Relaxed structures from a DFT study of Re on Co's site at the basal ⟨a⟩ edge dislocation in Co (P63/mmc)

They can include metastable forms and reference structures, such as a clean host or a free molecule. Learned potentials proposed many of the starting structures, and made any amorphous part.

The defect in the dipole's cell (Co743Re, net moment 1230.1 μB), relaxed in RPBE with the first 500 atoms held:
744
Lattice="39.1538 0 0 0.0682 24.4975 2.1788 0 0 8.7151" pbc="T T T"
Co 9.427 5.296 0.511
Co 12.111 5.293 0.528
Co 4.012 5.225 0.642
Co 6.728 5.303 0.561
Co 14.832 5.261 0.603
Co 19.924 0.987 0.742
Co 38.115 0.956 0.746
Co 1.569 1.085 0.725
Co 17.309 1.12 0.718
Co 4.181 1.202 0.7
Co 14.694 1.227 0.691
Co 6.795 1.272 0.68
Co 9.428 1.291 0.673
Co 12.07 1.279 0.676
Co 25.227 4.828 0.71
Co 27.77 4.785 0.712
Co 30.311 4.782 0.713
Co 32.853 4.818 0.712
Co 22.678 4.904 0.705
Co 35.397 4.888 0.71
Co 20.113 5.01 0.694
Co 37.952 4.985 0.704
Co 1.378 5.101 0.686
Co 17.511 5.135 0.667
Co 27.724 0.73 0.791
Co 30.327 0.726 0.792
Co 25.126 0.775 0.777
Co 32.924 0.762 0.779
Co 35.516 0.841 0.763
Co 22.529 0.862 0.76
Co 5.88 9.446 0.857
Co 10.704 9.447 0.927
Co 8.297 9.457 0.914
Co 13.114 9.45 0.887
Co 8.098 3.301 1.234
Co 10.758 3.294 1.22
Co 2.815 3.167 1.345
Co 16.056 3.208 1.316
Co 5.452 3.277 1.287
Co 13.414 3.287 1.257
Co 29.032 2.748 1.447
Co 23.881 2.838 1.432
Co 26.457 2.773 1.443
Co 31.605 2.765 1.446
Co 34.178 2.823 1.438
Co 21.295 2.939 1.408
Co 36.756 2.914 1.421
Co 0.197 3.033 1.391
Co 18.688 3.068 1.37
Co 31.555 6.834 1.409
Co 34.058 6.886 1.416
Co 36.555 6.968 1.428
Co 39.034 7.077 1.449
Co 36.426 11.074 1.426
Co 36.335 15.195 1.408
Co 19.091 7.109 1.463
Co 2.326 7.209 1.496
Co 16.668 7.256 1.538
Co 38.873 11.199 1.466
Co 2.159 11.333 1.507
Co 38.774 15.333 1.453
Co 2.073 15.455 1.482
Co 4.541 15.55 1.504
Co 7.018 15.61 1.521
Co 9.498 15.634 1.53
Co 11.977 15.621 1.527
Co 14.454 15.571 1.511
Co 4.726 7.351 1.606
Co 4.603 11.448 1.552
Co 7.053 11.51 1.598
Co 9.497 11.519 1.625
Co 11.937 11.513 1.614
Co 14.385 11.471 1.573
Co 7.105 7.394 1.748
Co 14.284 7.38 1.679
Co 9.499 7.357 1.81
Co 11.901 7.366 1.789
Co 8.084 5.301 2.708
Co 10.768 5.293 2.689
Co 13.466 5.29 2.739
Co 2.685 5.163 2.847
Co 16.184 5.202 2.819
Co 5.364 5.279 2.782
Co 34.017 8.931 2.846
Co 36.408 13.135 2.837
Co 36.248 17.255 2.838
Co 23.828 0.813 2.948
Co 21.228 0.921 2.93
Co 36.815 0.895 2.934
Co 0.264 1.021 2.915
Co 2.875 1.147 2.892
Co 18.617 1.054 2.909
Co 5.487 1.244 2.867
Co 16.001 1.18 2.883
Co 8.109 1.286 2.854
Co 10.75 1.288 2.852
Co 13.384 1.26 2.861
Co 26.499 4.802 2.89
Co 29.041 4.779 2.891
Co 31.582 4.795 2.891
Co 34.124 4.849 2.89
Co 23.953 4.862 2.887
Co 36.673 4.933 2.886
Co 0.084 5.042 2.875
Co 21.398 4.954 2.88
Co 18.818 5.07 2.862
Co 36.488 9.019 2.867
Co 38.945 9.135 2.894
Co 2.234 9.27 2.934
Co 38.848 13.268 2.879
Co 2.138 13.397 2.919
Co 38.682 17.392 2.898
Co 2 17.507 2.923
Co 4.494 17.596 2.936
Co 14.507 17.618 2.94
Co 6.996 17.656 2.944
Co 9.501 17.681 2.947
Co 12.005 17.668 2.946
Co 1.774 21.559 2.94
Co 17.234 21.588 2.938
Co 4.356 21.657 2.92
Co 6.929 21.723 2.91
Co 12.077 21.736 2.91
Co 14.652 21.68 2.919
Co 9.502 21.751 2.907
Co 26.424 0.747 2.964
Co 29.026 0.724 2.973
Co 31.626 0.739 2.966
Co 34.22 0.796 2.95
Co 16.754 9.315 2.956
Co 4.665 9.403 2.997
Co 14.325 9.43 3.032
Co 4.591 13.5 2.958
Co 14.402 13.522 2.971
Co 7.047 13.562 2.987
Co 9.499 13.581 2.998
Co 11.949 13.57 2.994
Co 35.703 21.3 3.024
Co 38.328 21.434 2.974
Co 9.501 9.449 3.107
Co 7.091 9.462 3.068
Co 11.908 9.45 3.091
Co 6.774 3.299 3.437
Co 9.428 3.297 3.399
Co 12.088 3.293 3.412
Co 1.503 3.099 3.549
Co 17.375 3.14 3.523
Co 4.133 3.23 3.496
Co 14.736 3.26 3.465
Co 25.169 2.801 3.617
Co 27.744 2.755 3.625
Co 30.319 2.752 3.626
Co 32.892 2.789 3.622
Co 22.59 2.884 3.6
Co 35.466 2.864 3.609
Co 19.995 3.001 3.57
Co 38.051 2.971 3.586
Co 32.807 6.855 3.591
Co 35.308 6.923 3.6
Co 37.798 7.02 3.615
Co 1.109 7.141 3.646
Co 35.2 11.022 3.585
Co 37.65 11.134 3.625
Co 37.553 15.265 3.612
Co 0.845 15.397 3.647
Co 3.142 19.59 3.646
Co 15.861 19.616 3.647
Co 5.689 19.667 3.643
Co 8.231 19.712 3.642
Co 10.772 19.718 3.642
Co 13.314 19.685 3.644
Co 36.955 23.383 3.635
Co 0.411 23.512 3.613
Co 18.601 23.545 3.607
Co 3.012 23.633 3.595
Co 5.606 23.722 3.579
Co 13.402 23.739 3.573
Co 15.998 23.662 3.589
Co 8.2 23.768 3.565
Co 10.802 23.773 3.561
Co 17.873 7.18 3.671
Co 3.531 7.281 3.721
Co 0.939 11.266 3.665
Co 3.38 11.396 3.708
Co 15.61 11.429 3.727
Co 3.305 15.506 3.672
Co 5.779 15.585 3.692
Co 8.258 15.627 3.706
Co 10.738 15.632 3.709
Co 13.216 15.601 3.699
Co 37.147 19.369 3.677
Co 0.583 19.487 3.654
Co 31.726 23.219 3.678
Co 34.343 23.275 3.661
Co 15.473 7.331 3.782
Co 5.828 11.487 3.755
Co 8.277 11.519 3.794
Co 10.717 11.517 3.803
Co 13.16 11.499 3.775
Co 5.916 7.396 3.861
Co 13.095 7.382 3.925
Co 8.299 7.373 3.97
Co 10.701 7.354 3.988
Co 6.728 5.302 4.919
Co 9.427 5.296 4.868
Co 12.111 5.294 4.886
Co 14.694 1.227 5.049
Co 6.795 1.272 5.037
Co 9.428 1.291 5.031
Co 12.07 1.279 5.034
Co 1.378 5.101 5.043
Co 17.511 5.135 5.024
Co 4.011 5.226 4.999
Co 14.831 5.261 4.96
Co 35.254 8.971 5.035
Co 37.628 13.2 5.037
Co 27.724 0.73 5.149
Co 25.126 0.775 5.135
Co 32.924 0.762 5.137
Co 35.516 0.841 5.121
Co 22.529 0.862 5.118
Co 19.924 0.987 5.099
Co 38.115 0.956 5.104
Co 1.569 1.085 5.083
Co 17.309 1.12 5.075
Co 4.181 1.202 5.058
Co 25.227 4.828 5.067
Co 27.77 4.785 5.07
Co 30.311 4.782 5.07
Co 32.853 4.818 5.07
Co 22.678 4.904 5.063
Co 35.397 4.888 5.068
Co 20.113 5.01 5.052
Co 37.952 4.985 5.061
Co 37.719 9.074 5.058
Co 1.014 9.201 5.09
Co 3.45 9.34 5.14
Co 0.915 13.334 5.078
Co 3.363 13.453 5.117
Co 37.459 17.326 5.054
Co 0.76 17.452 5.092
Co 3.245 17.555 5.109
Co 5.744 17.63 5.119
Co 13.257 17.647 5.123
Co 8.248 17.673 5.125
Co 10.753 17.679 5.126
Co 0.477 21.499 5.134
Co 3.067 21.612 5.108
Co 15.941 21.639 5.106
Co 5.642 21.695 5.093
Co 8.215 21.742 5.087
Co 10.789 21.749 5.087
Co 13.364 21.713 5.092
Co 30.327 0.726 5.15
Co 5.88 9.446 5.214
Co 15.539 9.382 5.171
Co 13.114 9.45 5.245
Co 5.819 13.536 5.153
Co 8.274 13.576 5.174
Co 10.724 13.579 5.176
Co 13.175 13.552 5.164
Co 34.384 21.243 5.232
Co 37.018 21.367 5.176
Co 10.704 9.447 5.285
Co 8.297 9.457 5.272
Co 5.452 3.278 5.645
Co 8.099 3.301 5.591
Co 10.759 3.294 5.577
Co 13.414 3.287 5.615
Co 0.197 3.033 5.748
Co 18.688 3.068 5.727
Co 2.815 3.167 5.703
Co 16.056 3.208 5.674
Co 6.902 23.75 5.75
Co 9.5 23.775 5.739
Co 12.103 23.761 5.744
Co 29.031 2.748 5.805
Co 23.881 2.838 5.789
Co 26.457 2.773 5.801
Co 31.605 2.765 5.803
Co 34.178 2.823 5.795
Co 21.295 2.939 5.766
Co 36.756 2.914 5.778
Co 31.555 6.834 5.767
Co 34.058 6.886 5.774
Co 36.555 6.968 5.786
Co 19.091 7.109 5.82
Co 39.034 7.077 5.806
Co 36.426 11.074 5.784
Co 38.873 11.199 5.823
Co 36.335 15.195 5.766
Co 38.774 15.333 5.81
Co 2.073 15.455 5.839
Co 38.447 19.429 5.842
Co 1.865 19.542 5.828
Co 4.416 19.633 5.823
Co 6.96 19.694 5.821
Co 9.501 19.72 5.82
Co 12.043 19.706 5.822
Co 14.587 19.655 5.824
Co 33.036 23.24 5.85
Co 35.649 23.324 5.827
Co 38.261 23.447 5.803
Co 19.906 23.478 5.797
Co 1.712 23.575 5.783
Co 17.298 23.608 5.777
Co 4.309 23.683 5.766
Co 14.7 23.706 5.76
Co 2.326 7.209 5.854
Co 16.668 7.256 5.895
Co 2.159 11.333 5.865
Co 4.603 11.448 5.91
Co 14.385 11.471 5.93
Co 4.541 15.55 5.861
Co 7.018 15.61 5.879
Co 9.498 15.634 5.888
Co 11.977 15.621 5.884
Co 14.454 15.571 5.869
Co 35.831 19.305 5.878
Co 4.726 7.352 5.964
Co 14.284 7.38 6.036
Co 7.053 11.51 5.956
Co 9.497 11.519 5.982
Co 11.937 11.513 5.972
Co 7.105 7.393 6.106
Co 11.901 7.366 6.147
Co 9.498 7.357 6.167
Co 10.768 5.293 7.047
Co 5.364 5.28 7.14
Co 8.084 5.301 7.065
Co 13.467 5.29 7.097
Co 2.875 1.147 7.249
Co 5.487 1.244 7.225
Co 16.001 1.18 7.24
Co 8.109 1.286 7.211
Co 10.75 1.288 7.21
Co 13.385 1.26 7.218
Co 26.499 4.802 7.247
Co 29.041 4.779 7.249
Co 31.582 4.795 7.249
Co 34.124 4.849 7.248
Co 23.953 4.862 7.244
Co 36.673 4.933 7.244
Co 0.084 5.042 7.233
Co 21.398 4.954 7.237
Co 18.818 5.07 7.22
Co 2.685 5.163 7.205
Co 16.184 5.202 7.176
Co 34.017 8.931 7.204
Co 36.488 9.019 7.225
Co 36.408 13.135 7.194
Co 38.848 13.268 7.237
Co 36.248 17.255 7.195
Co 26.424 0.747 7.322
Co 29.026 0.724 7.33
Co 31.626 0.739 7.323
Co 23.828 0.813 7.305
Co 34.22 0.796 7.308
Co 21.228 0.921 7.288
Co 36.815 0.895 7.292
Co 0.264 1.021 7.273
Co 18.617 1.054 7.266
Co 38.945 9.135 7.252
Co 2.234 9.27 7.291
Co 16.754 9.314 7.314
Co 2.138 13.397 7.276
Co 4.591 13.5 7.315
Co 14.402 13.522 7.328
Co 7.047 13.562 7.345
Co 38.682 17.392 7.256
Co 2 17.507 7.28
Co 4.494 17.596 7.293
Co 14.507 17.618 7.297
Co 6.996 17.656 7.302
Co 9.501 17.681 7.305
Co 12.005 17.668 7.304
Co 38.328 21.434 7.332
Co 1.774 21.558 7.298
Co 17.234 21.588 7.296
Co 4.356 21.658 7.278
Co 6.929 21.723 7.268
Co 12.077 21.736 7.267
Co 14.652 21.68 7.276
Co 9.502 21.751 7.265
Co 4.665 9.403 7.354
Co 14.325 9.43 7.389
Co 7.091 9.461 7.426
Co 11.908 9.45 7.449
Co 9.499 13.581 7.356
Co 11.949 13.57 7.351
Co 35.703 21.3 7.382
Co 9.501 9.449 7.464
Co 6.773 3.299 7.794
Co 9.428 3.296 7.756
Co 12.088 3.293 7.769
Co 14.736 3.26 7.823
Co 19.995 3.001 7.927
Co 38.051 2.971 7.944
Co 1.503 3.099 7.906
Co 17.375 3.14 7.881
Co 4.133 3.23 7.853
Co 32.807 6.855 7.948
Co 35.2 11.022 7.943
Co 5.605 23.722 7.937
Co 13.402 23.739 7.93
Co 15.998 23.662 7.947
Co 8.2 23.768 7.922
Co 10.802 23.773 7.919
Co 25.169 2.801 7.975
Co 27.744 2.755 7.982
Co 30.319 2.752 7.983
Co 32.892 2.789 7.979
Co 22.59 2.884 7.958
Co 35.466 2.864 7.967
Co 35.308 6.923 7.958
Co 37.798 7.02 7.973
Co 1.109 7.141 8.003
Co 17.873 7.18 8.028
Co 37.65 11.134 7.982
Co 0.939 11.266 8.022
Co 37.553 15.265 7.969
Co 0.845 15.397 8.005
Co 3.305 15.506 8.03
Co 5.779 15.585 8.049
Co 37.147 19.368 8.035
Co 0.583 19.487 8.012
Co 3.142 19.59 8.003
Co 15.861 19.616 8.005
Co 5.689 19.667 8
Co 8.231 19.712 7.999
Co 10.772 19.718 8
Co 13.314 19.685 8.001
Co 31.726 23.219 8.035
Co 34.343 23.275 8.018
Co 36.955 23.383 7.993
Co 0.411 23.512 7.971
Co 18.601 23.545 7.965
Co 3.012 23.633 7.953
Co 3.531 7.281 8.078
Co 15.473 7.33 8.139
Co 3.38 11.396 8.066
Co 15.61 11.429 8.085
Co 5.828 11.487 8.112
Co 13.16 11.5 8.132
Co 8.258 15.627 8.063
Co 10.738 15.632 8.067
Co 13.216 15.601 8.056
Co 5.916 7.397 8.218
Co 8.276 11.519 8.152
Co 10.717 11.517 8.16
Co 8.298 7.372 8.327
Co 10.701 7.354 8.346
Co 13.095 7.382 8.282
Co 35.254 8.971 9.392
Co 37.719 9.074 9.416
Co 1.014 9.201 9.448
Co 37.628 13.2 9.395
Co 0.915 13.334 9.435
Co 37.459 17.326 9.411
Co 0.76 17.452 9.449
Co 5.642 21.695 9.45
Co 8.215 21.742 9.444
Co 10.789 21.749 9.444
Co 13.364 21.713 9.449
Co 3.45 9.34 9.498
Co 15.539 9.382 9.529
Co 3.363 13.453 9.475
Co 5.819 13.536 9.511
Co 8.274 13.576 9.531
Co 10.724 13.579 9.534
Co 13.175 13.551 9.521
Co 3.245 17.555 9.466
Co 5.744 17.63 9.477
Co 13.257 17.647 9.48
Co 8.248 17.673 9.482
Co 10.753 17.679 9.484
Co 37.018 21.367 9.533
Co 0.477 21.499 9.492
Co 3.066 21.612 9.465
Co 15.941 21.639 9.463
Co 34.384 21.243 9.589
Co 1.712 23.575 10.14
Co 17.298 23.608 10.134
Co 4.309 23.683 10.124
Co 6.902 23.75 10.108
Co 14.7 23.706 10.117
Co 9.5 23.776 10.097
Co 12.103 23.761 10.102
Co 35.831 19.305 10.236
Co 38.447 19.429 10.2
Co 1.865 19.542 10.185
Co 4.416 19.632 10.18
Co 6.96 19.694 10.178
Co 9.501 19.72 10.178
Co 12.043 19.706 10.179
Co 14.587 19.655 10.181
Co 33.036 23.24 10.207
Co 35.649 23.324 10.184
Co 38.261 23.447 10.16
Co 19.906 23.478 10.154
Co 26.546 6.84 1.41
Co 29.05 6.817 1.408
Co 24.045 6.898 1.417
Co 21.555 6.987 1.431
Co 26.614 10.93 1.361
Co 29.066 10.918 1.358
Co 31.517 10.928 1.363
Co 24.162 10.989 1.387
Co 33.973 10.979 1.388
Co 21.711 11.096 1.433
Co 21.798 15.218 1.407
Co 19.268 11.23 1.477
Co 16.831 11.37 1.524
Co 19.367 15.363 1.455
Co 16.918 15.484 1.488
Co 29.086 17.144 2.546
Co 31.483 17.118 2.581
Co 26.686 17.158 2.586
Co 26.649 12.976 2.741
Co 29.083 12.98 2.73
Co 31.52 12.98 2.746
Co 24.279 17.133 2.707
Co 33.86 17.119 2.709
Co 24.105 8.947 2.848
Co 26.58 8.888 2.831
Co 29.06 8.864 2.823
Co 31.539 8.878 2.83
Co 24.159 13.029 2.785
Co 33.966 13.028 2.79
Co 21.722 13.153 2.838
Co 21.893 17.278 2.838
Co 21.638 9.039 2.871
Co 19.188 9.167 2.904
Co 19.289 13.297 2.883
Co 16.85 13.428 2.93
Co 19.465 17.422 2.899
Co 16.997 17.535 2.926
Co 22.462 21.321 3.028
Co 19.834 21.464 2.973
Co 25.101 21.226 3.086
Co 27.757 21.21 3.132
Co 30.413 21.2 3.129
Co 33.064 21.208 3.083
Co 30.303 15.045 3.434
Co 27.915 15.051 3.429
Co 27.844 10.919 3.541
Co 30.293 10.918 3.537
Re 25.454 15.048 3.489
Co 32.703 15.041 3.481
Co 27.798 6.824 3.587
Co 30.302 6.821 3.587
Co 22.799 6.94 3.602
Co 25.295 6.865 3.591
Co 20.319 7.045 3.623
Co 32.745 10.948 3.553
Co 22.931 11.035 3.593
Co 25.388 10.972 3.554
Co 20.486 11.16 3.633
Co 22.982 15.143 3.553
Co 35.125 15.126 3.556
Co 20.573 15.293 3.614
Co 21.214 23.409 3.63
Co 18.049 11.302 3.679
Co 18.141 15.427 3.653
Co 15.686 15.532 3.679
Co 34.492 19.244 3.731
Co 23.674 19.261 3.741
Co 21.01 19.396 3.68
Co 18.42 19.518 3.656
Co 26.448 23.23 3.676
Co 29.089 23.21 3.683
Co 23.829 23.296 3.658
Co 26.392 19.222 3.816
Co 29.08 19.204 3.849
Co 31.767 19.196 3.813
Co 27.879 17.128 4.738
Co 30.282 17.136 4.732
Co 32.669 17.1 4.814
Co 25.493 17.162 4.847
Co 27.85 12.991 4.913
Co 30.294 12.978 4.912
Co 32.739 12.998 4.946
Co 25.342 8.912 5.017
Co 27.82 8.872 5.005
Co 30.299 8.868 5.005
Co 32.778 8.9 5.016
Co 22.87 8.988 5.038
Co 25.404 12.995 4.973
Co 22.958 13.101 4.994
Co 35.188 13.075 4.993
Co 20.513 13.226 5.04
Co 23.105 17.188 4.957
Co 35.049 17.182 4.96
Co 20.412 9.101 5.065
Co 17.97 9.24 5.106
Co 18.074 13.367 5.086
Co 15.627 13.48 5.13
Co 20.692 17.354 5.054
Co 18.238 17.481 5.094
Co 15.754 17.58 5.112
Co 18.531 21.53 5.133
Co 23.778 21.266 5.233
Co 21.145 21.393 5.177
Co 26.428 21.215 5.294
Co 29.083 21.202 5.317
Co 31.741 21.197 5.289
Co 31.492 15.038 5.633
Co 29.088 15.05 5.607
Co 26.618 10.933 5.724
Co 29.067 10.922 5.714
Co 31.517 10.928 5.721
Co 33.973 10.979 5.746
Co 24.231 15.1 5.72
Co 26.684 15.052 5.663
Co 33.909 15.071 5.696
Co 26.546 6.84 5.767
Co 29.05 6.817 5.765
Co 24.046 6.898 5.775
Co 21.556 6.988 5.789
Co 24.157 10.989 5.751
Co 21.709 11.101 5.789
Co 19.268 11.231 5.835
Co 21.802 15.217 5.765
Co 19.368 15.363 5.815
Co 16.919 15.484 5.846
Co 19.711 19.458 5.844
Co 17.138 19.57 5.829
Co 22.52 23.349 5.823
Co 25.136 23.255 5.848
Co 16.831 11.37 5.882
Co 22.328 19.325 5.879
Co 27.768 23.216 5.86
Co 30.409 23.209 5.86
Co 25.023 19.25 5.969
Co 27.736 19.202 6.02
Co 30.42 19.2 6.017
Co 33.13 19.203 5.952
Co 29.082 17.144 6.903
Co 31.48 17.116 6.939
Co 26.685 17.12 6.961
Co 26.634 12.993 7.113
Co 29.074 12.98 7.087
Co 31.515 12.982 7.104
Co 33.965 13.029 7.147
Co 33.859 17.119 7.067
Co 24.299 17.154 7.076
Co 24.105 8.944 7.207
Co 26.58 8.887 7.189
Co 29.059 8.865 7.181
Co 31.539 8.879 7.188
Co 21.638 9.04 7.228
Co 24.177 13.046 7.155
Co 21.732 13.158 7.196
Co 19.294 13.298 7.241
Co 21.904 17.279 7.193
Co 19.189 9.168 7.262
Co 16.852 13.428 7.287
Co 19.469 17.421 7.257
Co 16.998 17.535 7.283
Co 19.835 21.464 7.332
Co 33.064 21.208 7.44
Co 22.46 21.323 7.381
Co 25.102 21.231 7.45
Co 27.752 21.203 7.489
Co 30.414 21.2 7.487
Co 30.287 15.046 7.791
Co 32.697 15.041 7.839
Co 25.457 15.056 7.843
Co 27.884 15.05 7.798
Co 27.798 6.824 7.944
Co 30.302 6.821 7.944
Co 25.295 6.864 7.949
Co 27.842 10.923 7.895
Co 30.291 10.919 7.894
Co 32.745 10.948 7.91
Co 22.934 11.04 7.946
Co 25.389 10.965 7.91
Co 35.122 15.126 7.913
Co 23.018 15.151 7.908
Co 22.799 6.939 7.959
Co 20.319 7.045 7.98
Co 20.489 11.161 7.99
Co 18.05 11.303 8.037
Co 20.589 15.293 7.97
Co 18.146 15.427 8.01
Co 15.688 15.532 8.037
Co 21.012 19.395 8.036
Co 18.421 19.517 8.014
Co 26.451 23.23 8.034
Co 29.089 23.209 8.039
Co 23.827 23.295 8.016
Co 21.213 23.41 7.988
Co 34.491 19.244 8.089
Co 23.663 19.271 8.1
Co 26.387 19.204 8.178
Co 29.08 19.205 8.204
Co 31.769 19.196 8.169
Co 27.88 17.142 9.099
Co 30.284 17.137 9.089
Co 25.485 17.103 9.188
Co 32.671 17.101 9.172
Co 25.405 13.015 9.313
Co 27.856 12.982 9.271
Co 30.296 12.977 9.269
Co 32.74 12.997 9.302
Co 22.949 13.093 9.348
Co 35.188 13.075 9.35
Co 23.098 17.204 9.318
Co 35.05 17.182 9.318
Co 25.342 8.91 9.375
Co 27.821 8.87 9.362
Co 30.299 8.867 9.361
Co 32.778 8.9 9.374
Co 22.868 8.986 9.395
Co 20.41 9.1 9.422
Co 20.51 13.226 9.396
Co 18.072 13.367 9.443
Co 20.689 17.354 9.41
Co 17.969 9.24 9.464
Co 15.627 13.48 9.488
Co 18.236 17.482 9.451
Co 15.754 17.58 9.47
Co 21.145 21.393 9.534
Co 18.531 21.529 9.49
Co 31.742 21.198 9.646
Co 23.782 21.262 9.596
Co 26.427 21.208 9.651
Co 29.088 21.208 9.671
Co 31.492 15.038 9.988
Co 24.221 15.088 10.024
Co 26.682 15.054 9.973
Co 29.088 15.051 9.964
Co 33.909 15.071 10.053
Co 22.329 19.33 10.243
Co 19.71 19.459 10.201
Co 17.138 19.57 10.187
Co 27.768 23.215 10.217
Co 30.41 23.211 10.218
Co 22.521 23.347 10.181
Co 25.138 23.255 10.205
Co 25.035 19.217 10.32
Co 33.129 19.204 10.311
Co 27.749 19.216 10.373
Co 30.422 19.202 10.374
